Relaxed crystal structures

SrHfO3 (Pnma), no spin, relaxed in r2SCAN:
{"group": "Pnma", "cell": {"a": 5.798, "b": 8.165, "c": 5.768}, "sites": [["Sr", "4c", 0.0263, 0.25, 0.9943], ["Hf", "4b", 0, 0, 0.5], ["O", "4c", 0.485, 0.25, 0.0692], ["O", "8d", 0.2824, 0.0364, 0.7175]]}

Ca2ScTaO6 (P21/c), relaxed in PBEsol:
{"group": "P2_1/c", "cell": {"a": 5.462, "b": 5.637, "c": 9.546, "beta": 124.96}, "sites": [["Ca", "4e", 0.2616, 0.0515, 0.7484], ["Sc", "2a", 0, 0, 0], ["Ta", "2d", 0.5, 0, 0.5], ["O", "4e", 0.1574, 0.0347, 0.2568], ["O", "4e", 0.2577, 0.6966, 0.0502], ["O", "4e", 0.3612, 0.21, 0.055]]}
